Relaxed crystal structures

YHfCoAs2 (P63mc), relaxed in r2SCAN:
{"group": "P6_3mc", "cell": {"a": 4.037, "c": 13.252}, "sites": [["Y", "2b", "1/3", "2/3", 0], ["Hf", "2b", "1/3", "2/3", 0.2605], ["Co", "2a", 0, 0, 0.1797], ["As", "2a", 0, 0, 0.366], ["As", "2b", "1/3", "2/3", 0.6299]]}

Cu4TiTe4 (I-42m), relaxed in r2SCAN:
{"group": "I-42m", "cell": {"a": 5.959, "c": 12.052}, "sites": [["Cu", "4c", 0, 0.5, 0], ["Cu", "4e", 0, 0, 0.2367], ["Ti", "2a", 0, 0, 0], ["Te", "8i", 0.2426, 0.2426, 0.3745]]}

Cu4TiTe4 (P-43m), relaxed in r2SCAN:
{"group": "P-43m", "cell": {"a": 5.984}, "sites": [["Ti", "1a", 0, 0, 0], ["Cu", "3d", 0.5, 0, 0], ["Cu", "1b", 0.5, 0.5, 0.5], ["Te", "4e", 0.2528, 0.2528, 0.2528]]}

HfGeTe3 (Pnma), relaxed in r2SCAN:
{"group": "Pnma", "cell": {"a": 10.608, "b": 4.023, "c": 15.691}, "sites": [["Hf", "4c", 0.1532, 0.25, 0.0454], ["Ge", "4c", 0.0764, 0.25, 0.6426], ["Te", "4c", 0.0145, 0.25, 0.8866], ["Te", "4c", 0.1756, 0.25, 0.4797], ["Te", "4c", 0.2756, 0.25, 0.209]]}

RbTbTe2 (R-3m), relaxed in r2SCAN:
{"group": "R-3m", "cell": {"a": 4.527, "c": 25.509}, "sites": [["Rb", "3a", 0, 0, 0], ["Tb", "3b", 0, 0, 0.5], ["Te", "6c", 0, 0, 0.2335]]}

Sn2Te5 (R-3m), relaxed in r2SCAN:
{"group": "R-3m", "cell": {"a": 4.345, "c": 43.097}, "sites": [["Te", "3a", 0, 0, 0], ["Sn", "6c", 0, 0, 0.4256], ["Te", "6c", 0, 0, 0.1292], ["Te", "6c", 0, 0, 0.2907]]}

SnSb2Te4 (R-3m), relaxed in r2SCAN:
{"group": "R-3m", "cell": {"a": 4.359, "c": 42.937}, "sites": [["Sn", "3a", 0, 0, 0], ["Sb", "6c", 0, 0, 0.4238], ["Te", "6c", 0, 0, 0.1289], ["Te", "6c", 0, 0, 0.2892]]}
